Relaxed structures from a DFT study of an N vacancy near the interface of pseudomorphic Al0.25Ga0.75N on GaN(0001)

They can include metastable forms and reference structures, such as a clean host or a free molecule. Learned potentials proposed many of the starting structures, and made any amorphous part.

A periodic cell (Al40Ga280N319, net moment 1 μB), relaxed in HSE06:
639
Lattice="12.7344 11.0283 0 -12.7344 11.0283 0 0 0 25.7721" pbc="T T T"
N -0.003 1.838 0.71
N -4.782 4.594 0.709
N -1.594 4.594 0.71
N 1.586 4.593 0.711
N 4.774 4.593 0.713
N -6.371 7.352 0.667
N -3.187 7.355 0.711
N -0.003 7.352 0.667
N 3.181 7.353 0.713
N 6.363 7.35 0.669
N -11.143 10.106 0.71
N -7.964 10.108 0.713
N -4.777 10.108 0.713
N -1.596 10.107 0.714
N 1.591 10.106 0.714
N 4.77 10.106 0.713
N 7.957 10.106 0.711
N 11.137 10.105 0.709
N -9.553 12.866 0.666
N -6.37 12.868 0.714
N -3.186 12.865 0.67
N -0.003 12.867 0.714
N 3.18 12.865 0.668
N 6.363 12.867 0.71
N 9.546 12.865 0.663
N -4.781 15.62 0.714
N -1.593 15.621 0.713
N 1.587 15.621 0.712
N 4.773 15.622 0.711
N -3.187 18.38 0.712
N -0.003 18.379 0.667
N 3.181 18.382 0.712
Ga -3.189 3.669 1.33
Ga -0.004 3.675 1.345
Ga 3.18 3.669 1.335
Ga -4.784 6.436 1.334
Ga -1.59 6.437 1.333
Ga 1.583 6.435 1.335
Ga 4.776 6.434 1.339
Ga -9.553 9.189 1.349
Ga -6.371 9.185 1.337
Ga -3.187 9.19 1.35
Ga -0.003 9.183 1.338
Ga 6.363 9.183 1.336
Ga 9.547 9.188 1.347
Ga -11.14 11.948 1.332
Ga -7.967 11.95 1.337
Ga -4.774 11.949 1.338
Ga -1.6 11.948 1.338
Ga 1.593 11.948 1.337
Ga 4.767 11.948 1.335
Ga 7.959 11.948 1.333
Ga 11.133 11.947 1.329
Ga -3.187 14.697 1.337
Ga -0.003 14.703 1.35
Ga 3.18 14.698 1.336
Ga 6.363 14.703 1.347
Ga -4.784 17.462 1.336
Ga -1.59 17.463 1.336
Ga 1.584 17.463 1.335
Ga 4.777 17.464 1.335
Ga -0.003 20.212 1.334
Ga 3.18 9.188 1.351
Ga -6.371 14.703 1.352
N -3.194 3.671 3.285
N -0.008 3.673 3.297
N 3.178 3.672 3.292
N -4.783 6.434 3.292
N -1.595 6.436 3.289
N 1.584 6.431 3.292
N 4.771 6.431 3.298
N -9.554 9.189 3.302
N -6.372 9.189 3.295
N -3.188 9.19 3.303
N -0.004 9.184 3.296
N 3.178 9.185 3.305
N 6.362 9.185 3.293
N 9.545 9.186 3.299
N -11.142 11.945 3.289
N -7.967 11.949 3.296
N -4.779 11.948 3.296
N -1.598 11.945 3.296
N 1.589 11.945 3.295
N 4.768 11.945 3.293
N 7.954 11.945 3.29
N 11.132 11.943 3.285
N -6.374 14.703 3.305
N -3.188 14.7 3.295
N -0.004 14.702 3.303
N 3.178 14.7 3.293
N 6.36 14.702 3.299
N -4.782 17.459 3.294
N -1.594 17.46 3.293
N 1.586 17.461 3.293
N 4.773 17.461 3.293
N -0.004 20.214 3.291
Ga -0.007 1.828 3.916
Ga -4.783 4.595 3.926
Ga -1.605 4.596 3.917
Ga 1.586 4.593 3.925
Ga 4.766 4.592 3.936
Ga -0.003 7.348 3.937
Ga 3.176 7.346 3.936
Ga 6.362 7.349 3.934
Ga -6.372 7.352 3.934
Ga -3.189 7.351 3.93
Ga -11.148 10.108 3.929
Ga -7.963 10.111 3.933
Ga -4.781 10.109 3.933
Ga -1.594 10.106 3.934
Ga 1.586 10.106 3.934
Ga 4.771 10.106 3.931
Ga 7.953 10.106 3.928
Ga 11.138 10.105 3.926
Ga -9.557 12.867 3.936
Ga -6.373 12.864 3.934
Ga -3.188 12.864 3.936
Ga -0.004 12.863 3.932
Ga 3.179 12.864 3.934
Ga 6.361 12.863 3.928
Ga 9.544 12.863 3.926
Ga -4.78 15.621 3.932
Ga -1.597 15.621 3.931
Ga 1.588 15.622 3.931
Ga 4.769 15.623 3.929
Ga -3.188 18.376 3.93
Ga -0.004 18.378 3.933
Ga 3.18 18.378 3.93
N -0.009 1.82 5.868
N -4.788 4.596 5.882
N -1.613 4.598 5.868
N 1.576 4.587 5.881
N 4.76 4.59 5.897
N -0.001 7.343 5.895
N 3.171 7.341 5.896
N 6.361 7.348 5.889
N -6.373 7.354 5.89
N -3.19 7.351 5.887
N -11.147 10.107 5.886
N -7.965 10.114 5.891
N -4.78 10.109 5.89
N -1.593 10.103 5.892
N 1.585 10.104 5.891
N 4.768 10.103 5.888
N 7.952 10.105 5.885
N 11.136 10.101 5.882
N -9.559 12.872 5.895
N -6.375 12.864 5.892
N -3.187 12.862 5.892
N -0.005 12.862 5.89
N 3.177 12.863 5.889
N 6.359 12.863 5.885
N 9.541 12.863 5.881
N -4.782 15.619 5.889
N -1.597 15.62 5.888
N 1.587 15.622 5.888
N 4.767 15.623 5.886
N -3.189 18.375 5.886
N -0.004 18.378 5.888
N 3.179 18.38 5.887
Ga -3.198 3.673 6.513
Ga -0.027 3.662 6.48
Ga 3.161 3.68 6.538
Ga -4.782 6.433 6.522
Ga -1.599 6.431 6.521
Ga 1.583 6.413 6.538
Ga 4.77 6.43 6.527
Ga -9.555 9.19 6.524
Ga -6.374 9.193 6.526
Ga -3.189 9.189 6.525
Ga -0.003 9.18 6.532
Ga 3.177 9.183 6.526
Ga 6.362 9.186 6.523
Ga 9.544 9.185 6.521
Ga -11.149 11.945 6.52
Ga -4.782 11.946 6.527
Ga -1.595 11.942 6.527
Ga 1.587 11.942 6.526
Ga 4.769 11.942 6.523
Ga 7.95 11.943 6.519
Ga 11.132 11.939 6.513
Ga -7.969 11.952 6.532
Ga -6.377 14.702 6.527
Ga -3.189 14.701 6.526
Ga -0.005 14.701 6.524
Ga 3.178 14.702 6.524
Ga 6.358 14.702 6.521
Ga -4.78 17.457 6.524
Ga -1.596 17.458 6.523
Ga 1.588 17.46 6.523
Ga 4.77 17.461 6.523
Ga -0.005 20.217 6.521
N -0.07 3.638 8.416
N -3.209 3.671 8.467
N 3.143 3.695 8.509
N -4.781 6.435 8.479
N -1.595 6.432 8.477
N 1.586 6.389 8.509
N 4.774 6.432 8.479
N -9.554 9.193 8.482
N -6.375 9.197 8.483
N -3.187 9.189 8.484
N 0.001 9.169 8.491
N 3.178 9.177 8.484
N 6.363 9.187 8.479
N 9.544 9.183 8.479
N -11.147 11.949 8.477
N -4.782 11.949 8.483
N -1.593 11.938 8.484
N 1.588 11.939 8.482
N 4.769 11.941 8.479
N 7.948 11.943 8.475
N 11.124 11.932 8.467
N -7.976 11.961 8.491
N -6.38 14.706 8.484
N -3.188 14.701 8.482
N -0.003 14.7 8.483
N 3.178 14.702 8.479
N 6.356 14.702 8.479
N -4.778 17.457 8.48
N -1.593 17.459 8.479
N 1.59 17.461 8.479
N 4.772 17.462 8.48
N -0.003 20.218 8.478
Ga -0.02 1.818 9.093
Ga -4.788 4.596 9.113
Ga -1.622 4.59 9.093
Ga 4.759 4.6 9.121
Ga -3.185 7.349 9.116
Ga 0.007 7.327 9.134
Ga 3.179 7.335 9.121
Ga 6.367 7.35 9.115
Ga -6.372 7.357 9.114
Ga -11.147 10.113 9.115
Ga -7.966 10.121 9.12
Ga -4.779 10.111 9.118
Ga -1.588 10.098 9.12
Ga 1.589 10.101 9.12
Ga 4.771 10.103 9.117
Ga 7.953 10.107 9.114
Ga 11.136 10.102 9.113
Ga -9.569 12.887 9.134
Ga -6.374 12.868 9.121
Ga -3.185 12.861 9.116
Ga -0.002 12.86 9.118
Ga 3.179 12.863 9.114
Ga 6.36 12.863 9.114
Ga 9.54 12.863 9.104
Ga -4.78 15.621 9.118
Ga -1.596 15.621 9.117
Ga 1.589 15.623 9.116
Ga 4.767 15.624 9.116
Ga -3.186 18.374 9.116
Ga -0.001 18.38 9.113
Ga 3.181 18.382 9.116
Ga 1.488 4.536 9.152
N -0.007 1.825 11.05
N -1.609 4.599 11.05
N -4.777 4.601 11.07
N 4.8 4.615 11.072
N -3.17 7.347 11.073
N 0.066 7.284 11.091
N -6.367 7.363 11.068
N 3.213 7.362 11.072
N 6.384 7.359 11.069
N -11.14 10.128 11.072
N -7.965 10.141 11.078
N -4.774 10.111 11.075
N -1.571 10.087 11.078
N 1.594 10.104 11.077
N 4.783 10.115 11.074
N 7.96 10.114 11.071
N 11.145 10.112 11.07
N -6.367 12.869 11.077
N -3.178 12.858 11.071
N 0.002 12.86 11.075
N 3.182 12.866 11.069
N 6.366 12.867 11.071
N 9.546 12.868 11.059
N -9.576 12.959 11.091
N -4.763 15.624 11.075
N -1.59 15.625 11.074
N 1.595 15.627 11.073
N 4.771 15.629 11.073
N -3.177 18.379 11.073
N 0.005 18.387 11.067
N 3.186 18.386 11.074
Ga 0.038 3.7 11.57
Ga -3.187 3.672 11.705
Ga -4.773 6.44 11.708
Ga -1.571 6.427 11.709
Ga 4.799 6.446 11.717
Ga -9.551 9.201 11.7
Ga -6.373 9.203 11.711
Ga -3.179 9.187 11.701
Ga 0.024 9.152 11.716
Ga 3.191 9.196 11.704
Ga 6.373 9.193 11.712
Ga 9.553 9.191 11.699
Ga -4.774 11.949 11.714
Ga -1.586 11.934 11.712
Ga 1.594 11.944 11.713
Ga -11.139 11.972 11.708
Ga -7.979 11.989 11.716
Ga 4.775 11.952 11.711
Ga 7.96 11.951 11.708
Ga 11.134 11.952 11.705
Ga -6.357 14.707 11.705
Ga -3.176 14.698 11.712
Ga 0.003 14.703 11.7
Ga 3.183 14.703 11.711
Ga 6.366 14.708 11.698
Ga -4.767 17.463 11.713
Ga -1.584 17.465 11.711
Ga 1.593 17.466 11.711
Ga 4.779 17.468 11.71
Ga 0.004 20.226 11.708
Ga 3.162 3.811 11.76
Ga 1.697 6.347 11.76
N 0.035 3.698 13.564
N -9.549 9.195 13.648
N -3.181 9.191 13.649
N 9.557 9.196 13.648
N 0.004 14.705 13.649
N 6.372 14.708 13.647
N -3.175 3.645 13.664
N 3.201 3.646 13.716
N -4.802 6.454 13.669
N -1.555 6.455 13.668
N 1.573 6.465 13.716
N 4.818 6.458 13.679
N -6.366 9.16 13.671
N 0.006 9.155 13.675
N 3.191 9.195 13.653
N 6.374 9.161 13.674
N -11.106 11.971 13.668
N -7.987 11.971 13.675
N -4.743 11.967 13.674
N -1.618 11.963 13.672
N 1.625 11.965 13.674
N 4.749 11.969 13.672
N 7.993 11.97 13.669
N 11.119 11.974 13.664
N -6.359 14.709 13.653
N -3.177 14.67 13.673
N 3.187 14.672 13.672
N -4.797 17.482 13.674
N -1.556 17.481 13.672
N 1.565 17.482 13.671
N 4.808 17.482 13.671
N 0.004 20.189 13.669
Ga 0.01 1.862 14.257
Ga -4.77 4.598 14.284
Ga -1.568 4.594 14.257
Ga 1.602 4.601 14.296
Ga 4.794 4.604 14.305
Al -6.364 7.356 14.272
Ga -3.179 7.354 14.286
Al 0.003 7.357 14.281
Ga 3.201 7.364 14.305
Al 6.378 7.358 14.279
Ga -11.139 10.115 14.286
Ga -7.958 10.114 14.287
Ga -4.771 10.11 14.289
Ga -1.589 10.108 14.288
Ga 1.599 10.109 14.292
Ga 4.781 10.114 14.291
Ga 7.967 10.114 14.288
Ga 11.147 10.117 14.285
Al -9.545 12.868 14.281
Ga -6.363 12.872 14.292
Al -3.179 12.866 14.275
Ga 0.003 12.868 14.289
Al 3.187 12.869 14.275
Ga 6.371 12.872 14.287
Al 9.555 12.871 14.269
Ga -4.768 15.625 14.291
Ga -1.585 15.625 14.289
Ga 1.594 15.625 14.288
Ga 4.781 15.626 14.287
Ga -3.176 18.387 14.289
Al 0.004 18.385 14.273
Ga 3.186 18.387 14.287
N 0.004 1.885 16.223
N -4.8 4.58 16.241
N -1.55 4.577 16.223
N -6.364 7.355 16.168
N -3.18 7.387 16.243
N 0.001 7.356 16.176
N 6.374 7.357 16.174
N -11.11 10.097 16.243
N -7.986 10.095 16.244
N -4.742 10.093 16.245
N -1.619 10.093 16.245
N 1.626 10.094 16.248
N 4.75 10.096 16.248
N 7.994 10.096 16.245
N 11.117 10.098 16.241
N -9.547 12.866 16.176
N -6.363 12.904 16.248
N -3.18 12.868 16.171
N 0.003 12.903 16.246
N 3.187 12.869 16.171
N 6.371 12.905 16.244
N 9.554 12.87 16.164
N -4.8 15.609 16.248
N -1.557 15.608 16.245
N 1.565 15.609 16.245
N 4.809 15.609 16.244
N -3.178 18.42 16.246
N 0.004 18.384 16.169
N 3.186 18.419 16.244
N 1.563 4.579 16.251
N 4.814 4.583 16.258
N 3.193 7.392 16.258
Ga -3.175 3.672 16.838
Al 0.004 3.679 16.843
Ga 3.188 3.67 16.849
Ga -4.78 6.44 16.846
Ga -1.581 6.435 16.843
Ga 1.588 6.441 16.849
Al -9.549 9.194 16.843
Ga -6.365 9.184 16.848
Al -3.18 9.191 16.843
Al 9.556 9.195 16.843
Ga -11.136 11.957 16.843
Ga -4.765 11.953 16.849
Ga -1.596 11.953 16.849
Ga 1.602 11.954 16.85
Ga 4.772 11.955 16.849
Ga 7.971 11.956 16.846
Ga 11.142 11.959 16.838
Ga -3.179 14.697 16.85
Al 0.004 14.706 16.845
Ga 3.187 14.699 16.848
Al 6.372 14.708 16.842
Ga -1.58 17.468 16.848
Ga 1.588 17.469 16.848
Ga 4.785 17.469 16.847
Ga 0.003 20.214 16.846
Ga 4.791 6.443 16.858
Ga 0.002 9.185 16.852
Al 3.188 9.195 16.851
Ga 6.373 9.187 16.851
Ga -7.963 11.953 16.851
Al -6.36 14.706 16.851
Ga -4.776 17.469 16.851
N 0.001 3.678 18.735
N -9.549 9.193 18.736
N -3.181 9.191 18.736
N 3.186 9.194 18.742
N 9.554 9.193 18.736
N -6.363 14.705 18.742
N 0.002 14.706 18.737
N 6.37 14.707 18.735
N -3.18 3.642 18.797
N 3.186 3.641 18.807
N -4.806 6.454 18.803
N -1.558 6.451 18.802
N 1.562 6.454 18.807
N 4.812 6.455 18.813
N -6.366 9.154 18.805
N 0.002 9.155 18.808
N 6.37 9.156 18.808
N -11.111 11.969 18.802
N -7.989 11.967 18.808
N -4.74 11.967 18.807
N -1.622 11.967 18.807
N 1.626 11.968 18.807
N 4.745 11.969 18.806
N 7.994 11.969 18.804
N 11.114 11.97 18.798
N -3.181 14.668 18.807
N 3.186 14.669 18.805
N -4.804 17.482 18.808
N -1.557 17.482 18.806
N 1.561 17.482 18.805
N 4.809 17.482 18.804
N 0.002 20.183 18.804
Ga 0.001 1.848 19.409
Ga -4.779 4.593 19.406
Ga -1.583 4.593 19.409
Ga 1.587 4.593 19.409
Ga 4.785 4.593 19.412
Al -6.366 7.354 19.407
Ga -3.181 7.36 19.407
Al 0.001 7.353 19.407
Ga 3.186 7.362 19.412
Al 6.371 7.355 19.412
Ga -11.135 10.108 19.407
Ga -7.964 10.107 19.41
Ga -4.767 10.106 19.41
Ga -1.597 10.107 19.411
Ga 1.6 10.108 19.412
Ga 4.772 10.108 19.412
Ga 7.969 10.108 19.409
Ga 11.139 10.109 19.406
Al -9.55 12.868 19.407
Ga -6.365 12.875 19.412
Al -3.182 12.867 19.41
Ga 0.002 12.876 19.411
Al 3.185 12.868 19.409
Ga 6.37 12.877 19.409
Al 9.554 12.869 19.403
Ga -4.779 15.621 19.413
Ga -1.583 15.621 19.411
Ga 1.587 15.621 19.41
Ga 4.784 15.622 19.409
Ga -3.18 18.391 19.41
Al 0.002 18.383 19.408
Ga 3.185 18.391 19.409
N -6.367 7.353 21.298
N 0 7.353 21.298
N 6.369 7.354 21.302
N -9.551 12.867 21.298
N -3.183 12.867 21.3
N 3.184 12.867 21.299
N 9.552 12.868 21.294
N 0.001 18.382 21.298
N 0 1.876 21.367
N -4.807 4.577 21.365
N -1.559 4.577 21.367
N 1.56 4.577 21.367
N 4.808 4.577 21.37
N -3.183 7.39 21.366
N 3.184 7.391 21.37
N -11.11 10.092 21.366
N -7.991 10.091 21.368
N -4.743 10.091 21.368
N -1.624 10.091 21.369
N 1.624 10.092 21.37
N 4.744 10.092 21.37
N 7.992 10.092 21.367
N 11.111 10.092 21.365
N -6.366 12.904 21.37
N 0 12.904 21.369
N 6.368 12.905 21.367
N -4.807 15.606 21.371
N -1.559 15.606 21.369
N 1.56 15.606 21.368
N 4.808 15.606 21.367
N -3.183 18.419 21.368
N 3.184 18.419 21.367
Ga -3.184 3.668 21.969
Al 0 3.677 21.971
Ga 3.184 3.668 21.971
Ga -4.783 6.438 21.969
Ga -1.584 6.438 21.971
Ga 1.584 6.438 21.971
Ga 4.783 6.438 21.973
Al -9.551 9.191 21.972
Ga -6.367 9.182 21.971
Al -3.184 9.191 21.973
Ga 0 9.182 21.972
Al 3.184 9.191 21.974
Ga 6.368 9.183 21.973
Al 9.552 9.192 21.971
Ga -11.135 11.952 21.97
Ga -7.966 11.952 21.971
Ga -4.768 11.952 21.973
Ga -1.599 11.952 21.973
Ga 1.599 11.953 21.973
Ga 4.768 11.953 21.972
Ga 7.967 11.953 21.969
Ga 11.135 11.953 21.969
Al -6.367 14.705 21.974
Ga -3.183 14.696 21.973
Al 0 14.705 21.973
Ga 3.184 14.697 21.971
Al 6.367 14.705 21.971
Ga -4.782 17.467 21.973
Ga -1.584 17.467 21.972
Ga 1.585 17.467 21.971
Ga 4.783 17.467 21.971
Ga 0 20.211 21.969
N -3.186 3.636 23.926
N 3.182 3.636 23.928
N -0.002 3.676 23.865
N -4.811 6.453 23.927
N -1.559 6.453 23.928
N 1.556 6.453 23.928
N 4.808 6.453 23.93
N -9.552 9.19 23.865
N -6.369 9.151 23.929
N -3.185 9.191 23.866
N -0.001 9.151 23.929
N 3.182 9.19 23.868
N 6.366 9.15 23.93
N 9.549 9.19 23.865
N -11.11 11.967 23.927
N -7.994 11.967 23.929
N -4.742 11.967 23.93
N -1.627 11.967 23.93
N 1.625 11.967 23.93
N 4.739 11.967 23.929
N 7.991 11.967 23.926
N 11.107 11.967 23.926
N -6.368 14.704 23.868
N -3.185 14.664 23.93
N -0.001 14.704 23.867
N 3.182 14.665 23.928
N 6.365 14.704 23.864
N -4.811 17.481 23.93
N -1.559 17.481 23.929
N 1.556 17.481 23.928
N 4.808 17.481 23.928
N -0.001 20.179 23.927
Ga -0.002 1.843 24.528
Ga -4.782 4.593 24.528
Ga -1.589 4.593 24.528
Ga 1.586 4.592 24.53
Ga 4.778 4.592 24.532
Al -6.369 7.353 24.539
Ga -3.186 7.357 24.53
Al -0.002 7.352 24.539
Ga 3.182 7.357 24.532
Al 6.365 7.351 24.541
Ga -11.14 10.106 24.529
Ga -7.965 10.107 24.531
Ga -4.773 10.107 24.532
Ga -1.598 10.106 24.532
Ga 1.595 10.106 24.532
Ga 4.769 10.107 24.532
Ga 7.962 10.107 24.529
Ga 11.137 10.106 24.528
Al -9.552 12.866 24.539
Ga -6.369 12.871 24.532
Al -3.185 12.866 24.542
Ga -0.002 12.871 24.532
Al 3.182 12.866 24.541
Ga 6.365 12.871 24.529
Al 9.548 12.866 24.537
Ga -4.781 15.62 24.533
Ga -1.589 15.62 24.532
Ga 1.586 15.621 24.531
Ga 4.778 15.621 24.53
Ga -3.185 18.385 24.531
Al -0.001 18.38 24.539
Ga 3.182 18.386 24.53
